Relaxed structures: Zn3PSb

In Zn3PSb, every Sb atom was replaced by As or Bi. Each began in the structure of Zn3PSb, and the atoms and the lattice relaxed within its symmetry.

Zn3PAs (Pmm2), held on the lattice of Zn3PSb, relaxed in PBEsol (VASP):
{"group": "Pmm2", "cell": {"a": 3.948, "b": 4.173, "c": 6.242}, "sites": [["As", "1c", 0.5, 0, 0.8786], ["P", "1b", 0, 0.5, 0.372], ["Zn", "1a", 0, 0, 0.1453], ["Zn", "1d", 0.5, 0.5, 0.1279], ["Zn", "1d", 0.5, 0.5, 0.6202]]}
